Relaxed structures: Cmc21 Sr2Nb2O7(010) on Cmce BaB2Se6(001)

2 cells of Sr2Nb2O7(010) on 1 of BaB2Se6(001), with [101] along [1-10]; the film is strained by −1.2% and −2.8% in the plane and +2.0% along its normal. The learned potential PET-MAD placed the film on the substrate, for up to three pairs of terminations. DFT then relaxed up to 6 Å on each side of the interface, with the rest of the substrate held and the rest of the film rigid, and the same atoms of each slab alone.

The interface (8 B, 4 Ba, 16 Nb, 56 O, 24 Se and 16 Sr atoms), relaxed in r2SCAN+rVV10:
124
Lattice="6.8294 0 0 2.4918 6.3585 0 0 0 60.48" pbc="T T F"
Se 4.136 3.942 7.423
Se 3.715 0.757 7.789
Se 7.254 3.172 7.783
B 3.567 2.516 8.792
B 5.671 3.95 8.79
Ba 6.807 0.021 9.157
Se 1.799 2.913 9.712
Se 5.94 5.74 9.715
Se 4.979 2.708 10.319
Se 2.931 5.715 12.55
Se 1.148 2.506 13.014
Se 6.569 6.204 13.014
B 1.059 0.723 13.988
Ba 4.661 3.179 13.988
B 8.262 5.636 13.988
Se 2.752 0.155 14.962
Se 8.173 3.853 14.962
Se 6.39 0.644 15.426
Se 4.221 3.823 17.699
Se 3.512 0.673 18.163
Se 7.413 3.334 18.163
Ba 0 0 19.137
B 3.601 2.457 19.137
B 5.72 3.902 19.137
Se 1.909 3.025 20.112
Se 5.809 5.685 20.112
Se 5.1 2.535 20.576
Se 2.842 5.794 22.792
Se 1.304 2.486 23.373
Se 6.421 6.021 23.352
Ba 4.649 3.168 24.058
B 1.008 0.708 24.314
B 8.203 5.652 24.256
Se 1.536 3.879 25.288
Se 5.121 6.3 25.331
Se 6.239 0.739 25.603
O 5.954 3.537 27.917
O 1.482 0.136 27.968
O 3.646 1.961 28.33
Sr 1.311 2.531 28.382
O 8.477 4.902 28.365
Sr 6.228 5.865 28.697
Nb 4.975 2.762 29.249
Nb 2.882 5.848 29.28
O 6.146 1.165 29.481
O 4.234 4.508 29.826
O 1.804 0.761 30.685
O 6.69 3.635 30.669
O 4.267 2.194 31.188
O 8.921 5.398 31.201
Nb 2.841 1.269 32.118
Nb 7.53 4.405 32.117
Sr 6.284 1.26 32.291
O 6.502 6.062 32.316
Sr 4.103 4.426 32.369
O 1.947 2.957 32.491
O 1.691 0.446 33.496
O 6.352 3.625 33.496
O 4.016 2.04 33.907
O 8.676 5.219 33.907
O 6.4 1.341 34.991
O 4.231 4.52 34.991
Sr 1.77 2.845 35.073
Sr 6.431 6.024 35.073
Nb 5.162 2.841 35.29
Nb 2.993 6.02 35.29
O 1.933 0.613 36.229
O 6.593 3.793 36.229
O 4.224 2.17 36.709
O 8.885 5.349 36.709
O 1.818 2.868 37.767
O 6.479 6.047 37.767
Nb 2.698 1.145 38.089
Nb 7.358 4.324 38.089
O 1.454 0.293 39.107
O 6.115 3.472 39.107
Sr 5.945 1.034 39.363
Sr 3.776 4.213 39.363
O 3.664 1.802 39.548
O 8.325 4.981 39.548
O 7.079 1.799 41.445
O 4.911 4.978 41.445
Sr 2.532 1.03 41.626
Sr 7.193 4.209 41.626
O 4.871 0.288 41.884
O 2.702 3.467 41.884
Nb 6.113 1.139 42.904
Nb 3.944 4.318 42.904
O 5.232 2.865 43.223
O 3.063 6.044 43.223
O 7.636 2.172 44.286
O 5.467 5.351 44.286
O 5.35 0.612 44.763
O 3.181 3.792 44.763
Nb 1.746 2.845 45.703
Nb 6.406 6.024 45.703
Sr 5.186 2.844 45.917
Sr 3.018 6.023 45.917
O 2.985 1.343 45.996
O 7.646 4.522 45.996
O 7.436 2.036 47.086
O 5.268 5.215 47.086
O 5.1 0.45 47.497
O 2.931 3.63 47.497
O 5.314 2.925 48.575
O 3.145 6.104 48.575
Sr 2.864 1.259 48.673
Sr 7.524 4.439 48.673
Nb 6.276 1.252 48.87
Nb 4.107 4.431 48.87
O 7.683 2.216 49.799
O 5.515 5.395 49.799
O 5.351 0.622 50.331
O 3.182 3.801 50.331
O 2.83 1.234 51.337
O 7.491 4.414 51.337
Nb 1.558 2.695 51.757
Nb 6.219 5.874 51.757
Sr 4.817 2.592 52.356
Sr 2.648 5.771 52.356
O 7.109 1.823 52.679
O 4.94 5.002 52.679
O 4.78 0.234 53.056
O 2.611 3.413 53.056

The strained slab of Cmc21 Sr2Nb2O7(010) alone (16 Nb, 56 O and 16 Sr atoms), relaxed in r2SCAN+rVV10:
88
Lattice="6.8294 0 0 2.4918 6.3585 0 0 0 38.4" pbc="T T F"
O 1.387 0.244 6.64
O 6.048 3.424 6.64
O 3.718 1.838 7.023
O 8.382 5.013 7.023
Sr 1.43 2.603 7.33
Sr 6.093 5.784 7.325
Nb 5 2.71 7.942
Nb 2.832 5.888 7.942
O 6.259 1.238 8.363
O 4.097 4.422 8.367
O 1.93 0.621 9.379
O 6.596 3.792 9.379
O 4.271 2.212 9.898
O 8.933 5.39 9.898
Nb 2.872 1.258 10.832
Nb 7.533 4.436 10.832
Sr 6.291 1.261 11.019
Sr 4.122 4.44 11.021
O 1.912 2.931 11.126
O 6.571 6.109 11.121
O 1.7 0.451 12.201
O 6.361 3.63 12.201
O 4.024 2.045 12.611
O 8.685 5.224 12.611
O 6.408 1.346 13.695
O 4.24 4.525 13.695
Sr 1.779 2.85 13.778
Sr 6.439 6.029 13.778
Nb 5.171 2.846 13.995
Nb 3.002 6.025 13.995
O 1.941 0.619 14.934
O 6.602 3.798 14.934
O 4.233 2.175 15.413
O 8.893 5.354 15.413
O 1.827 2.873 16.472
O 6.487 6.052 16.472
Nb 2.706 1.15 16.793
Nb 7.367 4.329 16.793
O 1.463 0.298 17.811
O 6.124 3.477 17.811
Sr 5.954 1.039 18.068
Sr 3.785 4.218 18.068
O 3.673 1.807 18.252
O 8.334 4.986 18.252
O 7.088 1.804 20.15
O 4.919 4.983 20.15
Sr 2.541 1.035 20.331
Sr 7.201 4.214 20.331
O 4.88 0.293 20.588
O 2.711 3.472 20.588
Nb 6.122 1.144 21.608
Nb 3.953 4.324 21.608
O 5.241 2.87 21.927
O 3.072 6.049 21.927
O 7.644 2.177 22.99
O 5.476 5.356 22.99
O 5.359 0.617 23.468
O 3.19 3.797 23.468
Nb 1.754 2.85 24.407
Nb 6.415 6.029 24.407
Sr 5.195 2.849 24.621
Sr 3.027 6.028 24.621
O 2.994 1.348 24.701
O 7.655 4.527 24.701
O 7.445 2.041 25.791
O 5.276 5.22 25.791
O 5.109 0.455 26.201
O 2.94 3.635 26.201
O 5.323 2.93 27.28
O 3.154 6.109 27.28
Sr 2.872 1.264 27.377
Sr 7.533 4.444 27.377
Nb 6.284 1.257 27.575
Nb 4.116 4.436 27.575
O 7.692 2.221 28.503
O 5.523 5.4 28.503
O 5.36 0.627 29.036
O 3.191 3.806 29.036
O 2.839 1.24 30.042
O 7.5 4.419 30.042
Nb 1.567 2.7 30.462
Nb 6.228 5.879 30.462
Sr 4.826 2.597 31.061
Sr 2.657 5.777 31.061
O 7.117 1.828 31.383
O 4.948 5.007 31.383
O 4.788 0.239 31.761
O 2.62 3.418 31.761
